Relaxed point defects in HfCaNa2Te4 (P2/m)

Each is one defect in a periodic cell, named by the atoms that it adds and removes. Nearby atoms may have rearranged, and its site needn't be the most stable one. Unless it was free, the lattice is the bulk crystal's, which may come from another functional.

One Te vacancy (Ca6Hf6Na12Te23, charge +2), loosely relaxed in r2SCAN:
47
Lattice="7.6142 -8.6171 0.0429 2.4509 8.6171 -7.4434 5.1633 8.6171 7.4863" pbc="T T T"
Hf 10.042 0.003 -7.383
Te 3.616 6.486 -5.771
Te 7.723 0.027 -5.696
Te 7.704 4.431 -5.694
Na 8.768 -2.13 -3.739
Na 8.767 2.217 -3.727
Na 5.021 4.299 -3.713
Na 4.979 8.616 -3.661
Na 8.934 6.325 -3.547
Te 10.172 -0.002 -1.809
Te 2.364 0.017 -1.653
Te 2.281 4.429 -1.744
Te 9.931 8.593 -1.683
Te 9.965 4.226 -1.617
Te 6.458 6.428 -1.619
Te 6.461 10.745 -1.62
Te 6.48 15.092 -1.602
Te 6.447 -2.03 -1.536
Te 6.455 2.047 -1.547
Hf 8.024 0.005 -0.262
Ca 3.695 -2.27 -0.103
Ca 3.684 2.317 -0.121
Hf 7.596 -4.296 0.031
Hf 7.642 4.312 0.03
Hf 7.589 12.91 0.049
Ca 3.855 6.415 0.113
Ca 11.421 6.462 0.064
Hf 7.619 8.609 0.066
Ca 11.412 10.775 0.063
Ca 11.48 2.155 0.15
Te 8.766 -6.422 1.715
Te 8.679 -2.028 1.669
Te 8.688 2.026 1.668
Te 8.753 6.417 1.709
Te 8.754 10.764 1.706
Te 5.268 4.169 1.766
Te 12.9 4.319 1.804
Te 5.296 8.589 1.783
Na 10.206 -4.286 3.805
Na 10.218 0.004 3.81
Na 6.438 2.17 3.836
Na 10.203 4.297 3.773
Na 6.384 6.437 3.771
Na 10.179 8.61 3.759
Na 6.395 10.769 3.777
Te 7.469 4.265 5.748
Te 11.635 2.189 5.881

One Hf vacancy (Ca6Hf5Na12Te24, charge -4), relaxed in r2SCAN:
47
Lattice="7.6142 -8.6171 0.0429 2.4509 8.6171 -7.4434 5.1633 8.6171 7.4863" pbc="T T T"
Te 7.717 4.37 -5.695
Te 3.689 6.187 -5.68
Na 4.893 8.606 -3.875
Na 8.835 -2.103 -3.777
Na 8.832 2.109 -3.792
Na 5.026 4.193 -3.713
Na 8.846 6.468 -3.687
Te 2.642 0.002 -1.924
Te 9.968 0.018 -1.661
Te 2.357 4.366 -1.722
Te 9.983 8.588 -1.67
Te 6.379 14.841 -1.73
Te 6.52 -2.101 -1.554
Te 6.501 2.18 -1.588
Te 9.951 4.31 -1.646
Te 6.449 6.436 -1.646
Te 6.452 10.654 -1.646
Ca 3.735 -2.108 -0.044
Ca 3.731 2.121 -0.046
Hf 7.615 4.306 0.04
Ca 3.804 6.464 0.023
Hf 7.624 8.628 0.029
Hf 7.616 13.036 0.025
Hf 7.616 -4.421 0.055
Hf 7.608 -0.016 0.053
Ca 11.43 2.15 0.059
Ca 11.505 6.491 0.124
Ca 11.501 10.72 0.122
Te 8.713 10.72 1.628
Te 8.785 -2.042 1.729
Te 8.783 2.178 1.726
Te 5.279 4.303 1.726
Te 8.735 6.432 1.667
Te 5.264 8.594 1.745
Te 8.857 -6.232 1.811
Te 5.25 0.025 1.75
Te 12.877 4.248 1.803
Te 12.598 8.61 2.001
Na 2.583 4.307 3.743
Na 6.386 2.146 3.767
Na 10.201 4.423 3.797
Na 10.198 8.621 3.776
Na 6.407 6.501 3.872
Na 6.408 10.715 3.855
Na 10.342 0.005 3.957
Te 11.545 2.429 5.755
Te 7.512 4.241 5.779

One interstitial Te atom (Ca6Hf6Na12Te25, charge -2), relaxed in r2SCAN:
49
Lattice="7.6142 -8.6171 0.0429 2.4509 8.6171 -7.4434 5.1633 8.6171 7.4863" pbc="T T T"
Te 11.012 1.687 -5.773
Te 3.595 6.42 -5.844
Te 7.778 4.344 -5.717
Na 8.802 -2.159 -3.786
Na 4.975 4.412 -3.774
Na 8.754 2.151 -3.733
Na 8.78 6.505 -3.711
Na 5.113 8.628 -3.747
Na 12.643 4.078 -2.582
Te 9.96 0.001 -1.817
Te 6.296 2.303 -1.783
Te 2.299 4.364 -1.778
Te 6.442 -2.198 -1.701
Te 9.946 4.289 -1.71
Te 10.003 8.586 -1.678
Te 6.513 14.994 -1.699
Te 6.43 6.509 -1.62
Te 6.598 10.597 -1.561
Hf 7.466 0.071 -0.314
Hf 7.596 4.239 -0.086
Ca 3.808 -2.132 -0.035
Ca 11.42 2.041 0.023
Ca 11.438 6.437 0.008
Ca 3.7 2.296 0.119
Ca 3.733 6.439 0.117
Hf 7.694 8.5 0.096
Ca 11.455 10.773 0.054
Hf 7.699 12.918 0.064
Hf 7.895 -4.253 0.367
Te 8.521 -1.563 1.61
Te 5.153 0.088 1.631
Te 8.784 2.144 1.562
Te 12.889 4.253 1.69
Te 8.866 6.461 1.694
Te 12.812 8.56 1.704
Te 8.806 10.752 1.717
Te 5.682 4.321 1.82
Te 5.302 8.579 1.765
Te 2.489 4.411 2.092
Na 6.468 2.023 3.716
Na 10.176 4.272 3.693
Na 10.22 8.587 3.723
Na 6.39 10.792 3.737
Na 10.265 -0.007 3.769
Na 6.496 6.522 3.778
Te 7.535 4.273 5.747
Te 7.539 8.657 5.707
Te 11.619 2.239 5.816
Hf 12.673 0.032 7.252

One interstitial Ca atom (Ca7Hf6Na12Te24, charge +2), loosely relaxed in r2SCAN:
49
Lattice="7.6142 -8.6171 0.0429 2.4509 8.6171 -7.4434 5.1633 8.6171 7.4863" pbc="T T T"
Te 3.5 6.441 -5.835
Te 7.689 4.233 -5.721
Na 5.284 0.582 -3.992
Na 8.762 6.462 -3.761
Na 8.766 -2.17 -3.72
Na 8.825 2.135 -3.722
Na 12.495 4.266 -3.738
Na 4.956 4.375 -3.731
Na 4.966 8.604 -3.749
Te 2.286 4.284 -1.755
Te 9.874 -0.009 -1.726
Te 6.424 2.165 -1.658
Te 9.866 4.341 -1.731
Te 6.389 6.479 -1.695
Te 9.878 8.627 -1.738
Te 6.382 10.805 -1.726
Te 6.47 -2.196 -1.588
Te 13.944 6.471 -1.64
Ca 3.75 2.119 -0.065
Ca 11.32 2.171 -0.061
Hf 7.548 4.301 -0.089
Ca 3.724 6.47 -0.06
Hf 7.53 8.682 -0.131
Ca 11.391 10.789 -0.063
Hf 7.599 -4.363 0.028
Hf 7.589 -0.022 0.029
Ca 11.305 6.475 0.013
Hf 7.518 12.939 -0.026
Hf 15.157 8.6 0.063
Ca 3.781 -2.18 0.166
Te 8.732 -6.534 1.645
Te 8.684 2.17 1.629
Te 8.621 6.506 1.586
Te 8.696 10.821 1.56
Te 8.713 -2.174 1.674
Te 5.234 0.023 1.713
Te 5.178 4.282 1.658
Te 12.835 4.326 1.678
Te 12.837 8.601 1.697
Te 5.172 8.696 1.658
Na 10.508 3.745 3.533
Ca 6.093 6.482 3.607
Na 10.025 -0.031 3.719
Na 6.325 2.147 3.688
Na 6.397 10.791 3.688
Na 9.178 6.454 4.431
Te 7.442 4.343 5.664
Te 7.46 8.563 5.689
Te 11.631 2.102 5.817

One interstitial Hf atom (Ca6Hf7Na12Te24, charge +4), loosely relaxed in r2SCAN:
49
Lattice="7.6142 -8.6171 0.0429 2.4509 8.6171 -7.4434 5.1633 8.6171 7.4863" pbc="T T T"
Hf 2.52 8.638 -7.374
Te 3.557 6.395 -5.831
Te 7.801 4.368 -5.67
Na 8.711 2.127 -3.774
Na 5.015 4.325 -3.794
Na 5.04 8.516 -3.817
Na 8.829 -2.171 -3.682
Na 5.122 -0.033 -3.671
Na 8.868 6.52 -3.733
Na 4.787 12.27 -3.499
Te 9.982 4.32 -1.76
Te 2.334 0.003 -1.689
Te 9.865 0.145 -1.712
Te 2.295 4.258 -1.73
Te 6.525 6.486 -1.666
Te 10.043 8.605 -1.685
Te 6.509 -2.106 -1.555
Te 6.389 2.296 -1.626
Te 6.435 10.625 -1.511
Ca 3.735 6.523 -0.417
Hf 7.511 0.221 -0.062
Hf 7.808 4.394 -0.145
Hf 7.845 8.555 -0.105
Hf 7.542 -4.373 -0.041
Ca 3.813 -2.16 0.036
Ca 3.735 2.129 0.018
Ca 11.488 6.412 0.027
Ca 11.335 2.178 0.115
Hf 7.699 12.707 0.142
Ca 11.483 10.767 0.194
Te 8.789 6.445 1.637
Te 8.714 -6.499 1.693
Te 5.316 0.054 1.747
Te 8.625 2.328 1.671
Te 12.914 8.523 1.735
Te 8.923 -2.099 1.773
Te 12.915 4.265 1.756
Te 5.126 4.416 1.826
Te 8.742 10.626 1.764
Te 5.152 8.536 1.867
Hf 3.802 6.474 2.918
Na 6.292 2.151 3.838
Na 10.325 4.41 3.81
Na 6.372 10.782 3.811
Na 9.857 0.674 3.884
Na 6.884 6.372 3.964
Te 4.05 6.381 5.678
Te 11.63 2.152 5.89
Te 7.52 4.178 5.855

Te in place of one Na atom (Ca6Hf6Na11Te25, charge +1), loosely relaxed in r2SCAN:
48
Lattice="7.6142 -8.6171 0.0429 2.4509 8.6171 -7.4434 5.1633 8.6171 7.4863" pbc="T T T"
Te 3.535 6.591 -6.037
Te 7.744 0.054 -5.707
Te 7.704 4.41 -5.695
Na 8.831 2.276 -3.758
Na 8.782 -2.193 -3.73
Na 5.03 0.023 -3.703
Na 8.97 6.497 -3.683
Na 5.047 12.837 -3.701
Na 5.025 4.216 -3.589
Te 4.387 7.468 -3.375
Te 10.011 0.117 -1.797
Te 2.294 4.306 -1.708
Te 6.477 -2.112 -1.646
Te 6.53 2.093 -1.586
Te 9.97 4.323 -1.633
Te 10.002 8.678 -1.635
Te 6.522 10.738 -1.638
Te 6.454 15.097 -1.643
Te 6.735 6.473 -1.527
Ca 3.814 -2.102 -0.058
Ca 3.872 6.426 -0.061
Hf 7.515 12.858 -0.055
Ca 3.778 2.169 -0.003
Ca 11.518 2.193 0.045
Hf 7.604 -4.284 0.071
Hf 7.682 4.257 0.132
Ca 11.431 6.51 0.062
Hf 7.708 8.685 0.131
Ca 11.416 10.838 0.091
Hf 7.382 -0.072 0.185
Te 8.819 2.027 1.643
Te 8.732 -6.426 1.657
Te 8.819 -2.137 1.666
Te 5.306 4.296 1.727
Te 5.284 8.599 1.696
Te 5.198 -0.002 1.814
Te 12.891 4.335 1.778
Te 8.798 6.455 1.76
Te 8.773 10.846 1.751
Na 6.353 10.778 3.727
Na 10.227 -0.022 3.792
Na 6.451 2.182 3.766
Na 10.153 4.322 3.766
Na 6.378 6.482 3.755
Te 7.472 8.676 5.721
Te 11.562 2.256 5.795
Te 7.476 4.354 5.809
Hf 12.706 0.192 7.415

Te in place of one Na atom (Ca6Hf6Na11Te25, charge +3), loosely relaxed in r2SCAN:
48
Lattice="7.6142 -8.6171 0.0429 2.4509 8.6171 -7.4434 5.1633 8.6171 7.4863" pbc="T T T"
Te 3.565 6.464 -5.741
Te 7.755 0.049 -5.57
Te 7.791 4.295 -5.575
Na 8.78 -2.28 -3.673
Te 8.843 2.155 -3.683
Na 4.956 4.346 -3.704
Na 8.906 6.589 -3.687
Na 5.12 8.588 -3.699
Te 9.894 0.017 -1.786
Te 9.932 4.262 -1.79
Te 2.328 0.038 -1.66
Te 6.536 2.15 -1.7
Te 2.356 4.279 -1.672
Te 6.51 6.469 -1.663
Te 6.414 -2.181 -1.57
Te 10 8.618 -1.633
Te 6.493 10.78 -1.647
Te 6.459 15.105 -1.586
Hf 7.624 -4.278 -0.067
Ca 3.735 -2.14 0.042
Ca 11.459 2.132 0.046
Ca 3.812 2.155 0.019
Ca 3.887 6.451 -0.004
Hf 7.602 8.651 0.001
Hf 7.612 -0.028 0.148
Hf 7.592 4.376 0.092
Ca 11.424 6.464 0.062
Ca 11.39 10.796 0.079
Hf 7.635 12.898 0.081
Te 8.82 -2.124 1.653
Te 5.267 0.029 1.71
Te 8.778 2.159 1.658
Te 5.295 4.271 1.698
Te 8.772 6.441 1.667
Te 5.29 8.596 1.723
Te 8.744 10.767 1.73
Te 8.702 -6.457 1.781
Te 12.85 4.309 1.755
Na 2.681 4.351 3.738
Na 6.33 10.779 3.735
Na 10.22 0.04 3.778
Na 6.455 2.148 3.79
Na 10.18 4.282 3.784
Na 6.389 6.462 3.763
Na 10.099 8.576 3.785
Te 7.495 4.332 5.801
Te 11.618 2.153 5.909
Hf 5.192 8.554 7.431

Te in place of one Na atom (Ca6Hf6Na11Te25, charge -1), loosely relaxed in r2SCAN:
48
Lattice="7.6142 -8.6171 0.0429 2.4509 8.6171 -7.4434 5.1633 8.6171 7.4863" pbc="T T T"
Te 3.674 6.43 -6.123
Te 7.724 4.322 -5.749
Na 8.814 -2.159 -3.733
Na 5.097 0.08 -3.738
Na 8.897 2.129 -3.668
Na 4.946 4.592 -3.68
Na 8.916 6.405 -3.683
Na 5.007 12.759 -3.711
Te 3.673 7.936 -3.263
Te 6.544 -2.068 -1.67
Te 2.333 4.303 -1.714
Te 10.01 8.614 -1.689
Te 6.469 15.054 -1.713
Te 6.444 2.181 -1.572
Te 10.015 4.29 -1.609
Te 6.515 10.737 -1.609
Te 6.688 6.401 -1.53
Te 9.871 0.367 -1.125
Ca 3.87 6.532 -0.158
Ca 3.869 -2.167 -0.133
Hf 7.696 12.897 -0.068
Ca 3.784 2.179 0.024
Ca 11.465 6.484 0.045
Hf 7.674 8.619 0.032
Ca 11.473 10.771 0.007
Hf 7.651 -4.302 0.05
Hf 7.653 4.326 0.125
Hf 7.369 -0.004 0.204
Ca 11.612 2.324 0.244
Te 8.721 -6.447 1.597
Te 8.787 -2.2 1.702
Te 5.257 4.354 1.728
Te 5.356 8.602 1.745
Te 12.965 8.64 1.725
Te 8.846 10.81 1.682
Te 5.141 -0.037 1.828
Te 8.759 2.127 1.765
Te 13.02 4.415 1.826
Te 8.848 6.467 1.766
Na 10.232 -0.033 3.73
Na 6.362 2.144 3.735
Na 6.427 6.454 3.741
Na 6.452 10.794 3.715
Na 10.244 4.318 3.767
Te 7.576 4.27 5.662
Te 7.562 8.654 5.683
Te 11.648 2.173 5.768
Hf 5.194 8.633 7.348

Te in place of one Ca atom (Ca5Hf6Na12Te25, charge +2), relaxed in r2SCAN:
48
Lattice="7.6142 -8.6171 0.0429 2.4509 8.6171 -7.4434 5.1633 8.6171 7.4863" pbc="T T T"
Te 3.614 6.449 -5.782
Te 7.751 0.031 -5.679
Te 7.764 4.289 -5.659
Na 8.846 -2.168 -3.729
Na 8.818 2.147 -3.659
Na 5.044 4.321 -3.712
Na 5.022 8.585 -3.664
Na 12.613 4.316 -3.617
Na 8.834 6.448 -3.604
Te 9.914 0.003 -1.685
Te 9.929 4.265 -1.661
Te 6.509 -2.18 -1.644
Te 2.399 0.061 -1.631
Te 2.407 4.257 -1.613
Te 6.447 6.466 -1.605
Te 9.948 8.602 -1.65
Te 6.451 10.767 -1.612
Te 6.488 15.088 -1.625
Te 6.375 2.15 -1.525
Hf 7.524 -4.295 0.002
Ca 3.812 -2.226 -0.006
Te 3.802 2.145 0.036
Hf 7.672 4.356 0.05
Hf 7.598 8.637 0.014
Ca 11.413 10.778 0.033
Hf 7.7 -0.016 0.085
Ca 11.432 2.132 0.109
Ca 3.799 6.52 0.064
Ca 11.418 6.459 0.075
Hf 15.157 8.557 0.092
Hf 7.629 12.896 0.082
Te 8.844 -6.471 1.622
Te 8.713 -2.131 1.74
Te 5.2 0.038 1.67
Te 8.749 2.151 1.726
Te 5.201 4.237 1.697
Te 8.729 6.445 1.728
Te 8.777 10.766 1.708
Te 12.892 4.312 1.79
Te 5.297 8.601 1.793
Na 6.396 10.785 3.747
Na 10.198 0.018 3.798
Na 6.382 2.127 3.791
Na 10.195 4.289 3.781
Na 6.38 6.45 3.773
Na 10.212 8.603 3.756
Te 7.478 4.309 5.748
Te 11.64 2.144 5.853

Te in place of one Ca atom (Ca5Hf6Na12Te25, charge -2), loosely relaxed in r2SCAN:
48
Lattice="7.6142 -8.6171 0.0429 2.4509 8.6171 -7.4434 5.1633 8.6171 7.4863" pbc="T T T"
Te 7.633 4.451 -5.789
Te 3.488 6.494 -5.824
Na 8.764 -2.139 -3.703
Na 4.987 4.284 -3.696
Na 8.607 2.177 -3.635
Na 9 6.221 -3.589
Na 4.988 8.388 -3.418
Te 2.285 4.268 -1.765
Te 6.374 -2.004 -1.689
Te 10.059 -0.009 -1.733
Te 10.011 4.233 -1.665
Te 9.988 8.654 -1.666
Te 6.404 15.044 -1.704
Te 6.563 6.409 -1.636
Te 6.551 10.768 -1.631
Te 6.358 2.134 -1.459
Hf 7.59 -4.229 -0.168
Hf 7.741 0.066 -0.108
Ca 3.864 6.334 -0.05
Ca 11.512 2.155 0.021
Ca 11.417 6.461 0.016
Hf 7.671 8.632 0.04
Hf 7.609 12.999 -0.024
Hf 7.62 4.259 0.105
Ca 11.41 10.841 0.068
Ca 3.779 -1.728 0.154
Te 8.311 -6.346 1.587
Te 8.845 -2.214 1.591
Te 3.483 1.185 1.627
Te 8.916 2.199 1.69
Te 8.822 6.519 1.687
Te 5.285 8.582 1.659
Te 12.793 8.62 1.742
Te 8.74 10.813 1.691
Te 12.875 4.327 1.75
Te 5.437 4.389 1.775
Te 5.913 -0.18 1.983
Na 2.715 3.993 3.483
Na 10.173 -0.04 3.711
Na 10.195 4.392 3.741
Na 6.4 6.503 3.745
Na 6.296 10.801 3.686
Na 6.511 2.296 3.8
Na 10.092 8.72 3.793
Te 7.335 8.687 5.649
Te 11.497 2.198 5.718
Te 7.55 4.464 5.847
Hf 12.769 0.058 7.411

Te in place of one Ca atom (Ca5Hf6Na12Te25, charge -1, atomic moments summing to 0.6 μB), loosely relaxed in r2SCAN:
48
Lattice="7.6142 -8.6171 0.0429 2.4509 8.6171 -7.4434 5.1633 8.6171 7.4863" pbc="T T T"
Te 7.664 4.4 -5.773
Te 3.568 6.529 -5.822
Na 8.845 -2.179 -3.705
Na 4.986 4.314 -3.716
Na 5.045 12.776 -3.728
Na 8.635 2.19 -3.639
Na 8.942 6.312 -3.607
Na 5.08 8.577 -3.584
Te 6.418 -2.065 -1.754
Te 10.065 -0.005 -1.765
Te 2.266 0.106 -1.671
Te 2.311 4.24 -1.737
Te 10.027 4.255 -1.67
Te 6.516 6.431 -1.656
Te 9.972 8.615 -1.659
Te 6.408 15.028 -1.668
Te 6.536 10.762 -1.573
Te 6.366 2.159 -1.516
Hf 7.613 -4.242 -0.167
Hf 7.728 0.048 -0.165
Ca 3.828 6.357 -0.051
Ca 3.791 -2.015 -0.001
Hf 7.651 4.254 0.011
Hf 7.652 8.599 0.042
Ca 11.494 2.125 0.066
Ca 11.413 6.458 0.075
Ca 11.417 10.797 0.081
Hf 7.631 12.966 0.054
Te 8.317 -6.374 1.587
Te 8.786 -2.192 1.579
Te 3.616 1.792 1.579
Te 8.831 2.141 1.655
Te 8.783 6.476 1.705
Te 5.272 8.544 1.705
Te 8.751 10.777 1.713
Te 5.667 -0.17 1.804
Te 12.898 4.302 1.785
Te 5.464 4.417 1.791
Te 12.833 8.607 1.768
Na 10.172 -0.055 3.709
Na 10.186 4.338 3.72
Na 6.332 10.739 3.725
Na 6.455 2.193 3.802
Na 10.11 8.685 3.798
Na 6.435 6.563 3.869
Te 11.503 2.158 5.712
Te 7.517 4.357 5.809
Hf 12.718 0.04 7.373

Te in place of one Hf atom (Ca6Hf5Na12Te25, charge -2), loosely relaxed in r2SCAN:
48
Lattice="7.6142 -8.6171 0.0429 2.4509 8.6171 -7.4434 5.1633 8.6171 7.4863" pbc="T T T"
Te 3.544 6.288 -5.883
Te 7.701 4.412 -5.653
Na 4.884 8.604 -3.881
Na 8.835 -2.185 -3.738
Na 5.032 0 -3.701
Na 8.841 2.177 -3.74
Na 5.045 4.347 -3.681
Na 8.856 6.51 -3.656
Te 2.457 0.025 -1.802
Te 6.348 14.616 -1.803
Te 9.933 0.006 -1.701
Te 2.372 4.413 -1.699
Te 6.433 10.532 -1.671
Te 6.472 -2.117 -1.623
Te 6.447 2.204 -1.638
Te 9.926 4.29 -1.648
Te 6.482 6.448 -1.61
Te 10.014 8.595 -1.618
Hf 7.51 12.785 -0.131
Ca 3.762 -2.169 -0.036
Hf 7.571 0.019 -0.011
Ca 11.399 2.106 0.046
Ca 3.757 2.216 0.019
Hf 7.618 4.31 0.045
Ca 3.835 6.509 0.042
Ca 11.48 6.398 0.068
Hf 7.662 8.595 0.095
Ca 11.47 10.783 0.12
Hf 7.722 -4.162 0.216
Te 5.223 0.02 1.702
Te 8.748 2.16 1.693
Te 5.307 4.324 1.734
Te 8.787 6.411 1.727
Te 8.762 10.736 1.706
Te 8.798 -1.915 1.754
Te 12.861 4.2 1.787
Te 5.3 8.608 1.789
Te 8.883 -6.006 1.886
Te 12.776 8.594 1.888
Na 6.376 2.104 3.743
Na 2.582 4.308 3.741
Na 10.183 4.268 3.764
Na 6.394 6.438 3.829
Na 6.398 10.799 3.822
Na 10.349 0.012 3.96
Te 7.534 4.2 5.742
Te 11.692 2.327 5.972
Te 5.164 8.61 7.484

Te in place of one Hf atom (Ca6Hf5Na12Te25, charge -4), relaxed in r2SCAN:
48
Lattice="7.6142 -8.6171 0.0429 2.4509 8.6171 -7.4434 5.1633 8.6171 7.4863" pbc="T T T"
Te 7.773 4.338 -5.729
Te 3.733 6.092 -5.699
Te 7.179 -0.028 -4.815
Na 4.856 8.589 -3.999
Na 8.953 -2.242 -3.706
Na 8.953 2.238 -3.698
Na 5.14 4.185 -3.75
Na 8.88 6.452 -3.703
Te 6.42 14.538 -1.975
Te 2.344 0.003 -1.723
Te 10.014 0.025 -1.661
Te 2.463 4.377 -1.714
Te 6.481 6.426 -1.669
Te 10.011 8.583 -1.704
Te 6.468 10.598 -1.682
Te 6.504 -2.014 -1.571
Te 6.491 2.177 -1.604
Te 10 4.335 -1.636
Hf 7.676 12.939 -0.066
Hf 7.66 -4.315 -0.018
Ca 3.75 -2.129 -0.033
Ca 3.757 2.119 -0.023
Hf 7.617 4.283 0.02
Ca 3.864 6.494 0.036
Hf 7.671 8.615 -0.012
Hf 7.649 0.003 0.055
Ca 11.469 2.157 0.059
Ca 11.618 6.525 0.064
Ca 11.614 10.695 0.06
Te 13.817 8.617 0.366
Te 8.791 6.435 1.618
Te 8.799 10.692 1.592
Te 8.846 -6.207 1.733
Te 8.824 -2.02 1.713
Te 8.809 2.189 1.715
Te 5.312 4.304 1.714
Te 12.946 4.285 1.738
Te 5.271 0.015 1.751
Te 5.322 8.62 1.754
Na 10.204 4.557 3.609
Na 10.098 -4.391 3.661
Na 6.407 2.15 3.748
Na 6.472 6.474 3.822
Na 6.494 10.78 3.809
Na 9.677 8.624 3.855
Na 10.517 0.005 4.138
Te 11.588 2.733 5.516
Te 7.609 4.215 5.737

Te in place of one Hf atom (Ca6Hf5Na12Te25, charge -1, atomic moments summing to 0.6 μB), loosely relaxed in r2SCAN:
48
Lattice="7.6142 -8.6171 0.0429 2.4509 8.6171 -7.4434 5.1633 8.6171 7.4863" pbc="T T T"
Te 3.583 6.334 -5.801
Te 7.713 4.34 -5.68
Na 4.991 8.597 -3.759
Na 8.819 -2.171 -3.71
Na 5.032 0 -3.701
Na 8.849 2.174 -3.689
Na 5.064 4.267 -3.659
Na 8.849 6.473 -3.678
Te 2.448 -0.002 -1.79
Te 9.949 -0.001 -1.676
Te 2.355 4.345 -1.699
Te 9.951 4.303 -1.655
Te 9.983 8.608 -1.653
Te 6.447 10.658 -1.653
Te 6.391 14.808 -1.739
Te 6.47 -2.134 -1.623
Te 6.469 2.168 -1.618
Te 6.474 6.459 -1.618
Ca 3.8 -2.168 0.002
Te 0.005 0.004 0.004
Hf 7.602 -0.02 0.031
Ca 3.794 2.176 0.019
Hf 7.619 4.307 0.045
Ca 3.819 6.479 0.029
Hf 7.571 12.866 -0.034
Hf 7.662 -4.256 0.12
Ca 11.416 2.134 0.057
Ca 11.436 6.438 0.067
Hf 7.634 8.633 0.056
Ca 11.429 10.785 0.083
Te 8.787 -2.047 1.739
Te 5.251 0.006 1.737
Te 8.763 2.155 1.706
Te 5.284 4.31 1.741
Te 8.766 6.447 1.704
Te 8.762 10.748 1.711
Te 8.843 -6.193 1.825
Te 12.878 4.272 1.782
Te 5.285 8.615 1.763
Te 12.783 8.618 1.872
Na 2.582 4.307 3.742
Na 10.169 4.35 3.746
Na 10.246 0.015 3.844
Na 6.387 2.139 3.764
Na 6.383 6.44 3.774
Na 6.409 10.792 3.792
Te 7.516 4.276 5.764
Te 11.645 2.279 5.884

Te in place of one Hf atom (Ca6Hf5Na12Te25, charge -3, atomic moments summing to 0.6 μB), loosely relaxed in r2SCAN:
48
Lattice="7.6142 -8.6171 0.0429 2.4509 8.6171 -7.4434 5.1633 8.6171 7.4863" pbc="T T T"
Te 7.759 4.34 -5.723
Te 3.724 6.148 -5.684
Te 7.347 -0.022 -5.096
Na 4.903 8.597 -3.925
Na 8.954 -2.243 -3.673
Na 8.943 2.241 -3.677
Na 5.111 4.213 -3.726
Na 8.862 6.451 -3.697
Te 6.434 14.581 -1.872
Te 2.419 0.002 -1.777
Te 10.006 0.025 -1.661
Te 2.451 4.372 -1.689
Te 6.477 6.427 -1.651
Te 9.973 8.588 -1.695
Te 6.472 10.634 -1.655
Te 6.521 -2.041 -1.6
Te 6.497 2.187 -1.62
Te 9.974 4.322 -1.631
Ca 3.761 -2.125 -0.042
Hf 7.627 0.007 0.015
Ca 3.761 2.113 -0.025
Ca 3.859 6.493 0.037
Ca 11.53 6.49 0.043
Hf 7.622 8.61 -0.013
Ca 11.548 10.713 0.033
Hf 7.701 -4.3 0.075
Ca 11.462 2.161 0.064
Hf 7.619 4.292 0.053
Te 13.925 8.612 0.055
Hf 7.714 12.919 0.057
Te 8.773 6.442 1.642
Te 8.796 10.669 1.634
Te 8.811 -2.015 1.722
Te 5.284 0.007 1.737
Te 8.797 2.181 1.712
Te 5.303 4.3 1.731
Te 8.836 -6.241 1.753
Te 12.923 4.286 1.776
Te 5.308 8.625 1.76
Na 10.151 4.494 3.643
Na 10.103 -4.374 3.692
Na 6.397 2.146 3.749
Na 6.461 6.49 3.821
Na 6.494 10.771 3.82
Na 9.858 8.591 3.878
Na 10.373 0.031 3.969
Te 11.612 2.698 5.601
Te 7.571 4.228 5.753

Na in place of one Te atom (Ca6Hf6Na13Te23, charge +3), loosely relaxed in r2SCAN:
48
Lattice="7.6142 -8.6171 0.0429 2.4509 8.6171 -7.4434 5.1633 8.6171 7.4863" pbc="T T T"
Te 3.577 6.536 -5.77
Te 7.67 4.48 -5.732
Na 8.722 -2.062 -3.785
Na 8.739 2.204 -3.781
Na 4.975 4.321 -3.781
Na 4.917 8.693 -3.733
Na 5.048 12.899 -3.677
Na 8.968 5.908 -3.406
Te 10.213 0.004 -1.847
Te 2.223 4.468 -1.8
Te 9.849 8.578 -1.812
Te 2.313 0.032 -1.702
Te 6.411 -2.006 -1.576
Te 6.433 2.059 -1.596
Te 6.445 6.408 -1.645
Te 6.415 10.749 -1.596
Te 6.452 15.078 -1.634
Te 9.996 4.092 -1.499
Hf 8.03 0.017 -0.389
Ca 3.628 2.339 -0.218
Ca 3.682 -2.151 -0.066
Hf 7.557 -4.312 -0.034
Hf 7.594 4.31 0.01
Ca 11.395 6.463 0.02
Ca 11.38 10.786 0.013
Ca 3.827 6.4 0.077
Hf 7.568 8.602 0.073
Hf 15.167 8.625 0.071
Hf 7.545 12.937 0.064
Ca 11.475 2.09 0.256
Te 8.637 -2.024 1.616
Te 8.734 -6.401 1.661
Te 8.575 1.98 1.668
Te 5.215 4.13 1.725
Te 8.731 6.41 1.667
Te 12.826 8.667 1.728
Te 8.733 10.745 1.658
Te 12.876 4.338 1.818
Te 5.29 8.524 1.799
Na 6.488 -0.116 2.676
Na 10.129 8.625 3.718
Na 6.385 10.785 3.749
Na 10.25 -0.014 3.818
Na 10.206 4.372 3.792
Na 6.384 6.408 3.767
Na 6.4 2.547 3.996
Te 11.592 2.201 5.831
Te 7.499 4.376 5.839
